Relaxed structures from a DFT study of these cases:
- Sn on In's site near the interface of amorphous HfO2 on amorphous In2O3
- Sn on In's site with added H near the interface of amorphous HfO2 on amorphous In2O3

They can include metastable forms and reference structures, such as a clean host or a free molecule. Learned potentials proposed many of the starting structures, and made any amorphous part.

A periodic cell (Hf40In51O158Sn, charge +2, net moment 1 μB), relaxed in r2SCAN:
250
Lattice="11 0 0 0 11 0 0 0 26.2338" pbc="T T T"
O 10.867 9.471 0.026
Hf 7.704 8.135 0.204
Hf 5.562 5.467 0.328
O 9.509 7.159 0.305
O 5.83 9.475 0.266
O 10.962 4.543 0.45
In 1.828 5.615 0.49
In 9.782 0.194 0.611
O 1.063 0.779 0.563
O 3.871 6.43 0.581
O 7.714 0.871 0.729
O 2.694 3.635 0.987
O 2.705 9.558 1.192
In 0.741 2.802 1.273
In 5.742 0.34 1.396
In 4.362 8.291 1.41
O 3.782 1.236 1.594
O 6.477 7.212 1.666
O 8.628 9.363 1.678
O 9.889 1.948 1.864
In 10.642 8.365 1.906
In 7.928 2.871 2.031
O 5.574 4.597 2.11
O 1.45 7.184 2.097
In 2.124 0.147 2.46
O 6.108 2.012 2.646
In 4.186 3.046 2.695
O 1.066 5.056 2.873
O 8.251 4.744 2.997
O 0.199 10.198 3.079
O 1.381 2.037 3.218
O 5.616 10.168 3.246
In 6.504 5.933 3.445
O 4.251 7.536 3.416
In 7.466 9.164 3.357
In 10.12 5.393 3.588
O 10.002 7.505 3.75
In 10.305 1.45 3.886
In 2.449 6.472 3.87
O 8.267 2.02 4.101
O 3.503 4.503 4.168
O 7.149 7.56 4.537
O 2.666 10.588 4.508
In 6.349 0.959 4.575
O 10.464 3.486 4.633
In 1.581 3.646 4.642
O 4.355 1.996 4.653
In 4.242 9.085 4.874
O 7.877 10.429 4.961
In 0.785 9.614 5.056
O 2.248 8.08 5.316
O 6.427 4.987 5.402
In 8.308 3.595 5.512
O 1.312 5.601 5.591
O 10.706 0.507 5.681
O 9.246 5.508 5.669
In 8.946 7.539 5.687
In 4.801 3.704 5.82
In 3.198 0.887 6.144
O 6.705 2.377 6.237
O 5.093 10.693 6.192
O 1.827 2.574 6.409
O 10.35 8.921 6.482
O 4.629 7.916 6.668
In 8.986 10.595 6.668
In 10.78 4.981 7.023
In 2.646 6.752 7.036
In 6.035 6.324 7.107
O 4.197 5.202 7.228
O 7.548 7.883 7.229
O 9.647 3.139 7.385
In 0.337 1.611 7.523
O 4.205 2.347 7.478
O 1.878 10.911 7.605
In 5.998 1.37 7.895
In 5.711 9.334 7.907
O 1.584 5.047 8.15
O 7.409 10.762 8.136
O 10.096 6.501 8.303
O 10.131 0.126 8.389
In 2.974 3.629 8.556
O 7.284 5.175 8.597
O 1.712 7.72 8.607
In 0.378 9.285 8.579
O 4.702 10.965 9.03
In 8.282 7.168 9.101
O 5.918 7.678 9.203
In 8.697 3.506 9.318
O 1.498 2.193 9.351
In 2.647 0.373 9.604
O 6.624 2.391 9.615
In 0.713 6.08 9.729
O 9.557 8.87 9.696
O 10.445 4.379 9.966
In 8.659 10.836 9.989
O 4.041 4.27 10.18
In 6.033 4.48 10.172
O 1.338 10.006 10.435
O 9.326 1.832 10.611
In 5.544 0.801 10.888
O 6.538 9.907 10.923
In 0.345 2.897 11.088
O 7.866 7.359 11.204
Sn 5.721 7.989 11.196
O 3.577 1.18 11.336
O 7.819 4.289 11.299
O 3.678 7.537 11.253
O 1.676 4.785 11.514
O 0.498 7.196 11.452
O 5.742 5.969 11.706
In 9.704 8.292 11.811
In 2.019 8.654 11.859
In 3.657 5.454 11.976
O 9.008 10.3 12.03
In 8.277 2.6 12.42
O 6.769 1.157 12.458
O 0.945 1.611 12.736
In 7.691 5.854 12.766
O 10.224 3.708 12.856
In 0.238 5.528 12.95
In 3.025 2.28 13.057
O 4.469 3.732 13.094
O 5.856 8.572 13.163
In 7.185 10.234 13.239
O 0.211 9.074 13.284
In 10.457 10.999 13.347
O 9.507 6.807 13.373
O 3.144 9.116 13.544
O 9.268 1.591 14.006
O 7.198 3.483 14.15
O 3.946 6.118 14.135
O 1.607 3.95 14.199
O 3.655 1.036 14.595
Hf 0.12 2.676 14.599
O 6.708 6.008 14.575
O 8.752 9.336 14.64
Hf 4.495 8.111 14.747
Hf 5.402 4.317 14.811
O 0.767 6.446 14.757
In 2.242 10.462 14.828
O 6.886 0.363 15.129
O 0.497 0.572 15.137
Hf 10.443 8.052 15.132
Hf 2.426 5.521 15.526
Hf 7.94 2.222 15.612
O 9.677 3.659 15.639
O 1.206 8.849 15.711
O 6.19 8.448 15.797
O 3.588 3.872 15.918
O 3.86 9.772 16.08
Hf 4.923 0.644 16.196
O 5.901 2.623 16.248
O 9.214 6.55 16.248
O 3.346 7.203 16.329
Hf 7.145 6.848 16.445
Hf 8.073 10.082 16.473
O 9.136 0.838 16.581
O 0.891 2.482 16.596
O 5.695 5.373 16.707
O 10.027 9.347 16.874
Hf 9.396 4.759 17.285
Hf 0.091 0.798 17.396
O 1.749 5.083 17.376
Hf 2.26 8.542 17.393
O 8.041 3.25 17.466
O 6.251 10.735 17.47
O 3.656 1.188 17.623
Hf 2.571 3.143 17.651
O 7.813 8.381 17.753
O 1.508 10.432 17.869
Hf 6.244 4.005 18.007
O 0.658 7.503 18.141
O 7.651 5.633 18.245
O 4.4 3.461 18.554
O 10.609 4.467 18.788
Hf 9.905 8.629 18.805
O 8.486 10.381 18.809
O 1.493 1.691 18.945
O 10.076 1.565 19.037
Hf 6.569 9.681 19.116
O 3.164 9.052 19.202
Hf 2.92 0.165 19.37
Hf 1.209 5.838 19.377
O 5.835 7.845 19.383
O 2.128 3.904 19.644
O 3.15 6.274 19.591
O 9.063 7.196 19.905
O 4.961 10.727 19.902
Hf 0.233 2.936 20.131
O 6.14 4.471 20.087
Hf 7.147 6.404 20.217
O 10.5 9.889 20.25
Hf 8.943 0.591 20.425
Hf 4.088 3.677 20.524
Hf 4.029 7.683 20.518
O 7.207 1.789 20.596
O 0.52 7.409 20.674
O 3.67 1.707 20.779
O 7.186 10.228 21.056
O 0.282 4.904 21.198
O 1.931 10.746 21.208
O 9.584 2.479 21.345
O 8.432 5.131 21.296
Hf 5.62 0.774 21.525
O 5.48 6.649 21.522
Hf 0.847 9.095 21.736
Hf 7.456 3.481 21.829
Hf 9.905 6.525 21.842
O 1.091 2.46 21.996
O 3.196 4.714 22.003
O 7.808 7.581 22.005
O 2.794 8.063 22.066
O 5.376 2.85 22.15
O 9.328 0.107 22.373
O 10.019 8.511 22.655
O 4.261 10.919 22.733
Hf 2.468 1.046 22.82
Hf 8.05 9.544 22.881
Hf 1.319 4.429 23.019
O 6.47 4.766 23.216
O 0.652 6.439 23.234
Hf 10.239 1.766 23.278
Hf 6.488 6.787 23.381
O 6.79 0.307 23.521
O 8.225 2.776 23.518
Hf 4.454 4.372 23.615
O 6.167 8.816 23.655
O 0.813 0.569 23.813
O 3.011 2.792 23.823
O 1.161 9.007 23.842
O 9.213 6.263 23.919
O 10.778 3.624 24.035
O 4.565 6.409 23.995
Hf 2.632 7.293 24.011
O 2.492 5.203 24.534
Hf 5.032 10.292 24.529
Hf 10.474 7.844 24.696
O 8.59 9.005 24.809
O 3.134 0.385 24.889
O 9.363 1.11 25.019
O 3.536 8.88 24.951
Hf 7.433 1.753 25.083
In 9.392 4.701 25.313
O 6.882 6.549 25.438
O 4.973 3.868 25.523
O 5.484 1.116 25.578
O 1.285 7.351 25.64
Hf 1.789 10.036 25.573
In 3.567 2.208 25.866
O 7.826 3.585 26.187

A periodic cell (Hf40In51O158Sn, charge +3), relaxed in r2SCAN:
250
Lattice="11 0 0 0 11 0 0 0 26.2338" pbc="T T T"
O 10.885 9.501 0.029
Hf 7.722 8.163 0.215
Hf 5.631 5.464 0.34
O 9.527 7.157 0.269
O 5.854 9.482 0.266
O 0.011 4.58 0.424
In 1.858 5.673 0.497
O 3.935 6.439 0.534
In 9.825 0.247 0.616
O 1.081 0.819 0.588
O 7.734 0.91 0.74
O 2.73 3.679 1.005
O 2.772 9.612 1.174
In 5.751 0.349 1.4
In 0.774 2.893 1.395
In 4.374 8.286 1.406
O 3.792 1.262 1.6
O 6.535 7.192 1.661
O 8.671 9.369 1.67
O 9.919 1.99 1.887
In 10.711 8.343 1.904
In 7.939 2.863 2.046
O 5.593 4.598 2.122
O 1.461 7.154 2.083
In 2.147 0.147 2.475
O 6.114 2.014 2.661
In 4.202 3.057 2.707
O 0.996 4.783 2.922
O 8.23 4.682 3.139
O 0.226 10.176 3.092
O 5.647 10.151 3.232
O 1.387 1.97 3.287
In 7.512 9.158 3.343
O 4.281 7.477 3.394
In 6.459 5.952 3.469
In 10.134 5.371 3.628
O 9.974 7.479 3.73
In 2.405 6.43 3.801
In 10.312 1.409 3.904
O 8.277 1.95 4.086
O 3.499 4.502 4.177
O 7.122 7.581 4.543
O 2.71 10.543 4.508
In 6.358 0.924 4.567
O 4.355 1.985 4.652
In 1.582 3.603 4.672
O 10.44 3.428 4.754
In 4.271 9.032 4.849
O 7.902 10.387 4.977
In 0.82 9.585 5.063
O 2.264 8.033 5.283
In 8.28 3.606 5.429
O 6.4 4.998 5.417
O 1.284 5.586 5.569
O 10.735 0.465 5.695
O 9.229 5.51 5.694
In 8.927 7.54 5.664
In 4.798 3.689 5.823
In 3.229 0.855 6.13
O 6.715 2.381 6.2
O 5.144 10.676 6.168
O 1.866 2.558 6.442
O 10.37 8.874 6.49
O 4.633 7.894 6.657
In 9.015 10.564 6.674
In 10.766 4.933 7.001
In 2.635 6.71 6.994
In 6.022 6.304 7.122
O 4.18 5.174 7.248
O 7.552 7.871 7.237
O 9.666 3.102 7.432
In 0.348 1.595 7.517
O 4.234 2.314 7.477
O 1.902 10.872 7.57
In 6.039 1.34 7.843
In 5.748 9.307 7.87
O 1.557 4.994 8.139
O 7.452 10.744 8.162
O 10.176 0.09 8.39
O 10.084 6.413 8.357
In 2.97 3.588 8.53
O 7.276 5.159 8.604
O 1.702 7.659 8.584
In 0.39 9.243 8.555
O 4.735 10.927 8.97
In 8.269 7.145 9.105
O 5.902 7.65 9.188
In 8.7 3.492 9.316
O 1.507 2.15 9.356
In 2.672 0.321 9.546
O 6.648 2.367 9.574
In 0.739 6.034 9.739
O 9.563 8.839 9.692
O 10.425 4.373 10.038
In 8.745 10.836 9.984
In 6.012 4.435 10.145
O 4.023 4.178 10.195
O 1.352 9.968 10.384
O 9.348 1.821 10.616
In 5.584 0.774 10.795
O 6.463 9.85 10.97
In 0.365 2.848 11.096
O 7.843 7.337 11.204
Sn 5.676 7.945 11.174
O 3.617 1.062 11.281
O 7.786 4.252 11.297
O 3.638 7.505 11.26
O 1.667 4.771 11.506
O 0.473 7.166 11.453
O 5.712 5.932 11.679
In 9.683 8.272 11.799
In 1.972 8.639 11.835
In 3.638 5.414 11.964
O 8.95 10.273 12.037
O 6.728 1.163 12.425
In 8.272 2.568 12.408
In 7.667 5.823 12.735
O 1.052 1.685 12.775
O 10.2 3.688 12.851
In 3.109 2.175 12.953
In 0.233 5.51 12.95
O 4.442 3.704 13.096
O 5.805 8.512 13.165
In 7.073 10.219 13.175
O 0.178 9.033 13.288
O 9.478 6.776 13.377
O 3.073 9.09 13.541
In 10.201 10.812 13.639
O 9.252 1.593 14.014
O 3.918 6.099 14.13
O 7.181 3.423 14.167
O 1.508 4.076 14.242
O 6.675 5.948 14.544
O 3.684 0.995 14.566
Hf 0.142 2.667 14.552
O 8.762 9.368 14.624
Hf 4.42 8.078 14.705
Hf 5.38 4.259 14.812
O 0.78 6.504 14.755
In 2.199 10.486 14.768
O 6.876 0.321 15.111
Hf 10.388 7.938 15.131
O 0.481 0.583 15.158
Hf 2.408 5.503 15.525
Hf 7.938 2.195 15.622
O 9.667 3.587 15.664
O 6.153 8.404 15.716
O 1.068 8.948 15.761
O 3.571 3.846 15.907
O 3.786 9.767 16.085
Hf 4.905 0.641 16.198
O 9.144 6.452 16.185
O 5.883 2.584 16.253
O 3.29 7.227 16.304
Hf 7.102 6.78 16.398
Hf 8.037 10.061 16.478
O 9.163 0.76 16.581
O 0.938 2.511 16.569
O 5.667 5.329 16.701
O 9.877 9.03 16.917
Hf 9.373 4.72 17.287
Hf 0.103 0.901 17.432
O 1.778 5.085 17.391
Hf 2.293 8.614 17.37
O 8.022 3.209 17.485
O 6.262 10.768 17.479
O 3.601 1.145 17.611
O 7.604 8.388 17.649
Hf 2.583 3.157 17.662
Hf 6.244 3.989 18.03
O 1.314 10.394 18
O 0.753 7.492 18.112
O 7.638 5.628 18.23
O 4.416 3.409 18.565
O 10.622 4.501 18.772
O 8.55 10.302 18.818
O 10.05 1.636 19.033
O 1.488 1.732 18.955
Hf 10.149 8.659 18.966
Hf 6.588 9.713 19.138
O 3.181 9.102 19.166
Hf 2.916 0.199 19.414
Hf 1.247 5.86 19.353
O 5.836 7.89 19.384
O 2.147 3.934 19.648
O 3.176 6.311 19.598
O 9.031 7.312 19.852
O 4.968 10.745 19.925
Hf 0.23 2.993 20.148
O 6.127 4.512 20.084
Hf 7.148 6.443 20.209
Hf 8.95 0.617 20.436
O 10.533 10.027 20.372
Hf 4.099 3.701 20.536
Hf 4.032 7.738 20.514
O 7.211 1.834 20.587
O 0.454 7.552 20.581
O 3.671 1.732 20.788
O 7.21 10.28 21.057
O 0.299 4.986 21.171
O 1.963 10.784 21.235
O 9.587 2.527 21.348
O 8.454 5.179 21.253
Hf 5.637 0.812 21.548
O 5.491 6.716 21.499
Hf 7.47 3.526 21.822
Hf 9.897 6.59 21.846
Hf 0.875 9.162 21.801
O 1.103 2.528 21.995
O 3.206 4.751 21.994
O 7.825 7.613 21.997
O 2.781 8.111 22.046
O 5.383 2.885 22.15
O 9.292 0.188 22.401
O 10.021 8.573 22.668
O 4.266 10.968 22.746
Hf 2.479 1.108 22.842
Hf 8.057 9.6 22.9
Hf 1.325 4.492 23.012
O 6.472 4.829 23.171
O 0.679 6.526 23.175
Hf 10.237 1.833 23.294
Hf 6.49 6.843 23.381
O 6.79 0.359 23.526
O 8.209 2.828 23.521
Hf 4.46 4.422 23.615
O 6.173 8.871 23.632
O 0.806 0.626 23.796
O 3.017 2.848 23.833
O 9.248 6.307 23.894
O 4.564 6.465 23.943
O 1.18 9.072 23.862
O 10.766 3.708 24.009
Hf 2.646 7.345 24.01
O 2.5 5.258 24.519
Hf 5.04 10.335 24.538
Hf 10.484 7.901 24.7
O 8.595 9.047 24.816
O 3.135 0.439 24.888
O 3.552 8.926 24.944
O 9.37 1.182 25.036
Hf 7.436 1.812 25.103
In 9.412 4.784 25.347
O 6.899 6.584 25.415
O 5.007 3.894 25.503
O 5.495 1.145 25.596
O 1.296 7.386 25.618
Hf 1.812 10.086 25.609
In 3.572 2.252 25.883
O 7.826 3.659 26.213

A periodic cell (Hf40In51O158Sn, net moment 1 μB), relaxed in r2SCAN:
250
Lattice="11 0 0 0 11 0 0 0 26.2338" pbc="T T T"
O 10.878 9.497 0.006
Hf 7.713 8.15 0.216
O 5.84 9.479 0.243
Hf 5.549 5.507 0.318
O 9.52 7.154 0.259
O 10.992 4.583 0.398
O 3.869 6.483 0.53
In 9.841 0.246 0.63
O 1.067 0.84 0.564
In 1.793 5.717 0.601
O 7.737 0.872 0.738
O 2.72 3.693 0.988
O 2.792 9.684 1.111
In 5.736 0.353 1.388
In 0.764 2.922 1.41
In 4.328 8.313 1.438
O 3.784 1.282 1.589
O 6.481 7.208 1.641
O 8.658 9.339 1.672
O 9.904 2.002 1.884
In 10.71 8.343 1.906
In 7.93 2.881 2.037
O 5.573 4.622 2.088
O 1.495 7.268 2.095
In 2.127 0.159 2.453
O 6.104 2.032 2.632
In 4.192 3.078 2.694
O 1.006 4.768 2.89
O 8.256 4.746 3.003
O 0.188 10.208 3.062
O 5.623 10.166 3.214
O 1.368 1.964 3.284
In 7.485 9.178 3.349
In 6.496 5.941 3.442
O 4.252 7.502 3.409
In 10.145 5.358 3.614
In 2.359 6.452 3.796
O 10.013 7.482 3.754
In 10.288 1.434 3.91
O 8.248 2.002 4.086
O 3.501 4.509 4.172
O 7.135 7.574 4.524
O 2.673 10.559 4.498
In 6.34 0.951 4.567
O 4.354 1.983 4.647
In 1.574 3.612 4.653
O 10.426 3.435 4.773
In 4.229 9.043 4.869
In 0.778 9.589 5.031
O 7.876 10.428 4.964
O 2.236 8.055 5.299
O 6.411 4.979 5.394
In 8.295 3.577 5.515
O 1.276 5.597 5.561
O 10.71 0.481 5.697
O 9.206 5.506 5.668
In 8.937 7.539 5.671
In 4.787 3.694 5.816
In 3.202 0.862 6.137
O 6.701 2.367 6.238
O 5.09 10.666 6.185
O 1.849 2.564 6.433
O 10.352 8.904 6.489
O 4.614 7.891 6.673
In 8.987 10.575 6.677
In 10.758 4.954 6.983
In 2.623 6.731 7.001
In 6.024 6.307 7.097
O 4.176 5.182 7.236
O 7.532 7.882 7.22
O 9.645 3.125 7.446
In 0.333 1.611 7.522
O 4.214 2.325 7.486
O 1.883 10.903 7.622
In 6.011 1.363 7.905
In 5.706 9.323 7.89
O 1.549 5.023 8.138
O 7.415 10.749 8.157
O 10.069 6.463 8.292
O 10.141 0.119 8.402
In 2.969 3.624 8.535
O 7.274 5.173 8.608
O 1.707 7.703 8.597
In 0.397 9.294 8.562
O 4.71 10.953 9.047
In 8.27 7.17 9.091
O 5.922 7.685 9.215
In 8.71 3.526 9.344
O 1.494 2.195 9.366
In 2.655 0.377 9.608
O 6.623 2.382 9.639
In 0.685 6.09 9.699
O 9.569 8.855 9.697
In 8.679 10.841 9.986
O 10.418 4.428 10.075
O 4.029 4.258 10.181
In 6.024 4.466 10.168
O 1.337 10.009 10.447
O 9.346 1.835 10.639
In 5.549 0.804 10.894
O 6.523 9.899 10.982
In 0.357 2.898 11.095
O 7.864 7.358 11.21
Sn 5.716 7.984 11.204
O 7.801 4.279 11.323
O 3.676 7.526 11.265
O 3.577 1.168 11.36
O 0.511 7.181 11.452
O 1.689 4.753 11.552
O 5.738 5.96 11.709
In 9.711 8.283 11.799
In 2.022 8.649 11.851
In 3.658 5.442 11.971
O 9.011 10.291 12.034
In 8.278 2.591 12.43
O 6.765 1.155 12.479
O 0.946 1.601 12.747
In 7.689 5.857 12.762
O 10.225 3.696 12.894
In 0.231 5.52 12.934
In 3.027 2.282 13.061
O 4.48 3.725 13.106
O 5.853 8.541 13.188
In 7.18 10.219 13.231
In 10.481 0.011 13.309
O 0.202 9.069 13.292
O 9.51 6.804 13.373
O 3.138 9.109 13.548
O 9.266 1.573 14.017
O 3.951 6.106 14.145
O 7.2 3.471 14.17
O 1.617 3.923 14.222
O 3.652 1.032 14.605
Hf 0.119 2.665 14.607
O 6.721 5.997 14.583
O 0.767 6.433 14.749
Hf 4.487 8.097 14.748
O 8.724 9.294 14.658
Hf 5.406 4.311 14.816
In 2.237 10.457 14.828
O 6.885 0.35 15.136
O 0.491 0.558 15.14
Hf 10.443 8.045 15.125
Hf 2.423 5.507 15.522
Hf 7.939 2.209 15.618
O 9.678 3.642 15.656
O 1.208 8.838 15.712
O 6.161 8.427 15.825
O 3.597 3.866 15.929
O 3.85 9.766 16.087
Hf 4.922 0.635 16.198
O 5.899 2.61 16.258
O 9.222 6.541 16.251
O 3.339 7.189 16.335
Hf 7.146 6.843 16.447
Hf 8.077 10.075 16.475
O 9.136 0.83 16.589
O 0.896 2.466 16.604
O 5.695 5.369 16.712
O 10.038 9.354 16.875
Hf 9.393 4.754 17.289
Hf 0.091 0.785 17.399
O 1.741 5.07 17.37
Hf 2.266 8.537 17.392
O 8.037 3.242 17.474
O 6.25 10.727 17.473
O 3.658 1.181 17.628
Hf 2.572 3.137 17.655
O 7.823 8.378 17.748
O 1.51 10.426 17.873
Hf 6.244 4 18.011
O 0.659 7.497 18.129
O 7.652 5.629 18.244
O 4.403 3.45 18.556
O 10.609 4.465 18.785
Hf 9.917 8.628 18.805
O 8.49 10.379 18.807
O 10.08 1.569 19.033
O 1.498 1.685 18.952
Hf 6.574 9.678 19.118
O 3.168 9.055 19.2
Hf 2.925 0.161 19.378
Hf 1.209 5.838 19.374
O 5.836 7.843 19.368
O 2.133 3.905 19.635
O 3.146 6.29 19.566
O 9.06 7.2 19.894
O 4.967 10.721 19.908
Hf 0.24 2.937 20.133
O 6.137 4.473 20.084
Hf 7.146 6.408 20.219
O 10.508 9.9 20.239
Hf 8.946 0.597 20.422
Hf 4.097 3.666 20.529
Hf 4.031 7.68 20.516
O 7.209 1.795 20.583
O 0.514 7.418 20.653
O 3.669 1.702 20.78
O 7.196 10.236 21.047
O 0.291 4.912 21.182
O 1.932 10.751 21.208
O 9.586 2.485 21.336
O 8.437 5.131 21.281
Hf 5.633 0.77 21.538
O 5.484 6.659 21.513
Hf 0.854 9.097 21.732
Hf 7.457 3.484 21.825
Hf 9.904 6.53 21.839
O 1.096 2.469 21.988
O 3.203 4.723 21.976
O 7.807 7.59 21.985
O 5.38 2.845 22.144
O 2.789 8.059 22.051
O 9.333 0.117 22.365
O 10.017 8.524 22.636
O 4.26 10.922 22.724
Hf 2.478 1.062 22.822
Hf 8.051 9.556 22.879
Hf 1.323 4.445 23.023
O 6.468 4.779 23.189
O 0.643 6.452 23.216
Hf 10.236 1.782 23.282
Hf 6.509 6.797 23.386
O 6.788 0.314 23.5
O 8.213 2.76 23.501
Hf 4.447 4.4 23.615
O 6.164 8.828 23.627
O 0.819 0.593 23.817
O 3 2.821 23.811
O 1.161 9.032 23.821
O 9.196 6.282 23.886
O 10.753 3.654 23.998
O 4.582 6.432 23.987
Hf 2.634 7.308 24.018
O 2.511 5.228 24.497
Hf 5.037 10.3 24.534
Hf 10.476 7.872 24.686
O 8.581 9.01 24.794
O 3.147 0.431 24.863
O 3.532 8.916 24.908
O 9.369 1.109 25.012
Hf 7.444 1.768 25.103
In 9.403 4.757 25.327
O 6.9 6.553 25.426
O 4.985 3.889 25.507
O 5.495 1.131 25.574
O 1.282 7.37 25.608
Hf 1.79 10.091 25.56
In 3.549 2.246 25.876
O 7.855 3.584 26.17

A periodic cell (Hf40In51O158Sn, charge +1), relaxed in r2SCAN:
250
Lattice="11 0 0 0 11 0 0 0 26.2338" pbc="T T T"
O 10.886 9.498 0.016
Hf 7.724 8.147 0.215
Hf 5.584 5.481 0.325
O 9.53 7.159 0.271
O 5.841 9.471 0.267
O 10.993 4.582 0.41
O 3.897 6.451 0.538
In 9.844 0.244 0.628
O 1.073 0.837 0.575
In 1.811 5.703 0.565
O 7.738 0.881 0.747
O 2.727 3.684 0.997
O 2.794 9.674 1.121
In 5.738 0.344 1.397
In 0.77 2.917 1.414
In 4.323 8.294 1.414
O 3.79 1.273 1.598
O 6.52 7.19 1.657
O 8.666 9.347 1.678
O 9.915 1.994 1.893
In 10.72 8.33 1.898
In 7.934 2.853 2.04
O 5.59 4.604 2.103
O 1.502 7.243 2.085
In 2.132 0.151 2.454
O 6.106 2.018 2.653
In 4.196 3.068 2.699
O 1.007 4.75 2.904
O 8.247 4.68 3.108
O 0.204 10.188 3.077
O 5.637 10.165 3.243
O 1.378 1.953 3.296
In 7.493 9.157 3.344
O 4.263 7.496 3.399
In 6.488 5.938 3.453
In 10.156 5.35 3.624
O 10.003 7.469 3.747
In 2.369 6.435 3.783
In 10.306 1.419 3.914
O 8.262 1.943 4.089
O 3.505 4.503 4.176
O 7.135 7.566 4.534
O 2.687 10.548 4.509
In 6.347 0.928 4.573
O 4.352 1.979 4.657
In 1.576 3.603 4.661
O 10.427 3.419 4.786
In 4.244 9.036 4.86
In 0.794 9.575 5.036
O 7.877 10.382 4.986
O 2.249 8.038 5.29
In 8.284 3.586 5.447
O 6.402 4.986 5.408
O 1.272 5.589 5.56
O 10.726 0.465 5.702
O 9.213 5.5 5.682
In 8.939 7.531 5.67
In 4.79 3.691 5.818
In 3.206 0.859 6.139
O 6.708 2.37 6.223
O 5.104 10.672 6.193
O 1.852 2.557 6.442
O 10.363 8.888 6.485
O 4.626 7.897 6.667
In 9.004 10.565 6.675
In 10.754 4.931 6.992
In 2.618 6.717 6.991
In 6.023 6.308 7.11
O 4.176 5.184 7.233
O 7.545 7.871 7.227
In 0.336 1.599 7.528
O 4.22 2.326 7.486
O 9.654 3.102 7.451
O 1.893 10.895 7.619
In 6.018 1.359 7.887
In 5.721 9.321 7.887
O 1.554 5.01 8.132
O 7.423 10.75 8.143
O 10.081 6.449 8.3
O 10.147 0.101 8.402
In 2.97 3.614 8.538
O 7.272 5.165 8.607
O 1.71 7.688 8.585
In 0.4 9.274 8.568
O 4.718 10.95 9.033
In 8.284 7.152 9.092
O 5.918 7.676 9.202
In 8.711 3.507 9.338
O 1.5 2.179 9.365
In 2.662 0.364 9.604
O 6.629 2.373 9.621
In 0.701 6.066 9.706
O 9.572 8.845 9.692
In 8.676 10.822 9.988
O 10.429 4.398 10.052
O 4.035 4.252 10.174
In 6.028 4.455 10.17
O 1.355 9.989 10.432
O 9.339 1.818 10.626
In 5.558 0.79 10.883
O 6.549 9.894 10.938
In 0.357 2.881 11.097
O 7.87 7.346 11.199
Sn 5.728 7.978 11.192
O 3.589 1.164 11.343
O 7.808 4.268 11.309
O 3.685 7.526 11.255
O 0.513 7.177 11.443
O 1.693 4.759 11.531
O 5.745 5.956 11.699
In 9.715 8.274 11.801
In 2.026 8.639 11.858
In 3.663 5.442 11.97
O 9.019 10.283 12.029
In 8.285 2.583 12.426
O 6.773 1.145 12.462
O 0.955 1.593 12.743
In 7.694 5.844 12.76
O 10.23 3.69 12.878
In 0.24 5.513 12.936
In 3.034 2.274 13.054
O 4.483 3.722 13.094
O 5.863 8.553 13.163
In 7.192 10.219 13.234
O 0.218 9.058 13.281
O 9.512 6.794 13.365
In 10.463 10.983 13.35
O 3.151 9.11 13.542
O 9.273 1.574 14.012
O 3.954 6.109 14.132
O 7.207 3.47 14.156
O 1.618 3.93 14.207
O 3.663 1.03 14.596
Hf 0.128 2.662 14.602
O 6.718 5.997 14.574
O 8.76 9.323 14.639
O 0.774 6.434 14.745
Hf 4.5 8.1 14.744
Hf 5.411 4.307 14.812
In 2.251 10.457 14.827
O 6.895 0.351 15.128
O 0.503 0.559 15.141
Hf 10.455 8.041 15.13
Hf 2.432 5.51 15.52
Hf 7.948 2.211 15.616
O 9.684 3.643 15.647
O 1.217 8.841 15.706
O 6.191 8.436 15.795
O 3.601 3.867 15.918
O 3.866 9.765 16.079
Hf 4.931 0.637 16.197
O 5.908 2.613 16.249
O 9.223 6.54 16.241
O 3.351 7.194 16.325
Hf 7.153 6.843 16.444
Hf 8.085 10.075 16.474
O 9.146 0.83 16.584
O 0.903 2.471 16.597
O 5.704 5.367 16.705
O 10.038 9.337 16.871
Hf 9.4 4.753 17.285
Hf 0.101 0.794 17.403
O 1.752 5.074 17.367
Hf 2.273 8.537 17.391
O 8.045 3.243 17.469
O 6.261 10.731 17.468
O 3.663 1.182 17.622
Hf 2.579 3.14 17.654
O 7.821 8.378 17.744
O 1.515 10.427 17.869
Hf 6.252 4.003 18.009
O 0.668 7.497 18.124
O 7.659 5.63 18.241
O 4.41 3.454 18.553
O 10.617 4.467 18.782
Hf 9.926 8.628 18.81
O 8.499 10.378 18.806
O 1.503 1.689 18.947
O 10.085 1.573 19.035
Hf 6.581 9.681 19.118
O 3.176 9.058 19.195
Hf 2.931 0.165 19.376
Hf 1.215 5.84 19.371
O 5.843 7.847 19.369
O 2.139 3.906 19.635
O 3.153 6.29 19.565
O 9.062 7.205 19.896
O 4.974 10.726 19.904
Hf 0.244 2.94 20.135
O 6.144 4.475 20.083
Hf 7.151 6.409 20.218
O 10.515 9.905 20.242
Hf 8.952 0.598 20.424
Hf 4.102 3.672 20.527
Hf 4.037 7.684 20.511
O 7.216 1.798 20.589
O 0.515 7.423 20.647
O 3.678 1.707 20.778
O 7.201 10.238 21.05
O 0.295 4.914 21.184
O 1.94 10.755 21.207
O 9.591 2.487 21.342
O 8.442 5.135 21.284
Hf 5.636 0.776 21.534
O 5.489 6.661 21.51
Hf 0.859 9.101 21.729
Hf 7.463 3.488 21.83
Hf 9.911 6.532 21.839
O 1.102 2.469 21.99
O 3.207 4.723 21.982
O 7.812 7.59 21.993
O 2.794 8.067 22.046
O 5.385 2.852 22.146
O 9.339 0.119 22.37
O 10.024 8.524 22.638
O 4.269 10.926 22.729
Hf 2.482 1.063 22.823
Hf 8.058 9.556 22.882
Hf 1.33 4.445 23.022
O 6.473 4.782 23.197
O 0.658 6.457 23.212
Hf 10.243 1.781 23.285
Hf 6.501 6.802 23.383
O 6.797 0.321 23.512
O 8.222 2.776 23.515
Hf 4.453 4.397 23.616
O 6.174 8.833 23.639
O 0.825 0.595 23.823
O 3.007 2.82 23.816
O 1.168 9.036 23.82
O 9.218 6.279 23.897
O 10.767 3.65 24.005
O 4.577 6.433 23.975
Hf 2.638 7.31 24.007
O 2.51 5.228 24.511
Hf 5.041 10.304 24.535
Hf 10.484 7.87 24.685
O 8.595 9.013 24.8
O 3.151 0.427 24.869
O 3.54 8.91 24.917
O 9.37 1.116 25.019
Hf 7.445 1.768 25.101
In 9.412 4.74 25.321
O 6.9 6.561 25.426
O 4.992 3.88 25.51
O 5.499 1.125 25.587
O 1.293 7.378 25.609
Hf 1.795 10.085 25.56
In 3.553 2.24 25.878
O 7.848 3.599 26.192
